Relaxed surfaces of K2In2Sb3 (P21/c)

Miller indices refer to the conventional cell with roughly a = 15.3 Å, b = 7.5 Å, c = 16.8 Å, beta = 90.5°. A slab's termination, or an adsorbate's site, needn't be the most stable one. Unless it was free, the lattice is the bulk crystal's, which may come from another functional.

A (310) slab (48 In, 48 K and 72 Sb atoms), relaxed in r2SCAN+rVV10 with the first 82 atoms held:
168
Lattice="16.741 0 0 0.1396 27.3795 0 0 0 30.0993" pbc="T T F"
In 2.928 4.213 12.016
In 11.299 4.38 12.129
K 6.801 25.087 12.421
Sb 14.016 10.537 12.468
Sb 13.887 3.176 12.572
Sb 11.365 16.871 12.565
K 8.875 19.483 12.567
In 4.631 12.694 12.657
Sb 15.161 19.283 12.666
K 8.272 6.422 12.763
Sb 15.382 14.73 12.77
Sb 2.777 24.631 12.799
In 3.879 7.969 12.897
In 13.001 13.151 12.966
Sb 1.499 6.39 13.093
K 8.609 14.698 13.1
Sb 14.243 23.868 13.064
Sb 1.719 1.837 13.197
In 12.25 8.426 13.206
K 8.006 1.637 13.296
Sb 5.516 4.249 13.298
Sb 2.994 17.944 13.291
Sb 2.865 10.583 13.395
K 10.219 23.412 13.442
In 5.582 16.74 13.734
In 13.952 16.907 13.847
K 15.032 0.163 14.082
K 6.534 10.118 14.066
In 5.746 20.916 14.077
K 1.976 14.578 14.217
In 14.117 21.296 14.334
K 16.642 9.125 14.592
Sb 11.147 27.361 14.646
Sb 9.87 8.83 14.745
Sb 10.09 4.167 14.774
In 4.035 2.265 14.866
Sb 5.436 6.628 14.912
Sb 5.645 14.128 14.899
Sb 3.074 20.326 14.9
In 12.405 2.458 14.997
K 16.376 4.149 14.996
K 0.505 23.231 15.103
In 4.475 24.921 15.102
Sb 13.806 7.053 15.2
Sb 11.236 13.251 15.2
Sb 11.445 20.751 15.187
In 12.846 25.115 15.233
Sb 6.791 23.212 15.325
Sb 7.011 18.549 15.355
Sb 5.733 0.019 15.453
K 0.239 18.255 15.507
In 2.764 6.084 15.765
K 14.905 12.801 15.882
In 11.135 6.464 16.022
K 10.346 17.262 16.034
K 1.849 27.216 16.017
In 2.928 10.473 16.253
In 11.299 10.639 16.365
K 6.661 3.967 16.657
Sb 14.016 16.796 16.705
Sb 13.887 9.436 16.809
Sb 11.365 23.131 16.801
K 8.875 25.742 16.803
In 4.631 18.954 16.893
Sb 15.161 25.543 16.902
Sb 2.637 3.511 17.035
K 8.272 12.682 16.999
Sb 15.382 20.989 17.006
In 3.879 14.228 17.133
In 13.001 19.411 17.203
Sb 14.104 2.748 17.3
Sb 1.499 12.65 17.329
K 8.609 20.957 17.336
Sb 1.719 8.096 17.433
In 12.25 14.685 17.442
K 8.006 7.897 17.533
Sb 5.516 10.508 17.534
Sb 2.994 24.203 17.527
Sb 2.865 16.843 17.631
K 10.08 2.292 17.679
In 5.582 23 17.97
In 13.952 23.167 18.083
In 4.757 6.602 7.905
In 2.785 25.097 8.36
K 8.676 27.308 8.535
Sb 14.175 17.467 8.598
Sb 1.961 22.513 8.797
K 10.511 17.25 8.944
K 15.072 20.857 8.945
Sb 1.218 0.026 8.954
In 3.362 1.801 9.006
Sb 2.817 11.626 8.969
K 8.434 22.559 8.988
Sb 5.558 25.281 8.954
Sb 2.962 4.52 9.172
K 6.54 4.009 9.916
K 1.953 8.282 9.992
In 5.095 10.465 9.987
Sb 11.409 20.868 9.956
K 16.538 2.92 10.233
In 5.774 14.534 10.296
Sb 5.426 0.375 10.381
Sb 10.252 2.302 10.422
In 13.874 15.485 10.428
Sb 10.307 25.047 10.435
Sb 13.063 1.418 10.508
Sb 5.503 7.749 10.541
Sb 3.045 13.996 10.499
K 0.518 16.909 10.607
In 4.066 23.264 10.631
K 16.521 24.857 10.623
Sb 11.381 6.911 10.943
In 13.002 18.754 10.906
Sb 7.079 12.145 11.044
Sb 11.324 14.45 11.011
Sb 6.899 16.968 10.953
In 12.354 23.227 10.975
K 10.519 10.55 11.094
K 0.113 11.961 11.212
In 4.78 18.786 11.214
Sb 6.028 21.29 11.24
K 14.746 6.637 11.64
In 2.905 27.175 11.558
In 11.196 27.269 11.837
K 1.539 21.031 11.917
K 15.341 6.348 18.182
In 5.685 0.11 18.262
In 13.975 0.205 18.541
K 2.135 20.743 18.459
Sb 10.853 6.089 18.859
In 12.1 8.593 18.885
K 16.768 15.418 18.887
K 6.361 16.83 19.006
In 4.527 4.152 19.124
Sb 9.982 10.411 19.147
Sb 5.557 12.93 19.089
Sb 9.801 15.234 19.055
In 3.879 8.626 19.193
Sb 5.499 20.469 19.156
K 0.359 2.523 19.476
In 12.814 4.116 19.468
K 16.363 10.47 19.493
Sb 13.835 13.383 19.6
Sb 11.377 19.63 19.558
Sb 3.817 25.961 19.591
Sb 6.574 2.332 19.664
In 3.007 11.894 19.671
Sb 6.629 25.077 19.677
Sb 11.454 27.005 19.718
In 11.106 12.845 19.803
K 0.343 24.46 19.866
Sb 5.472 6.512 20.143
In 11.786 16.915 20.113
K 14.927 19.098 20.107
K 10.341 23.37 20.183
Sb 13.919 22.86 20.928
Sb 11.323 2.099 21.146
K 8.447 4.821 21.111
Sb 14.063 15.754 21.13
In 13.518 25.578 21.093
Sb 15.663 27.354 21.145
K 1.808 6.522 21.154
K 6.369 10.129 21.155
Sb 14.92 4.867 21.302
Sb 2.705 9.913 21.502
K 8.205 0.071 21.564
In 14.096 2.283 21.739
In 12.124 20.777 22.195
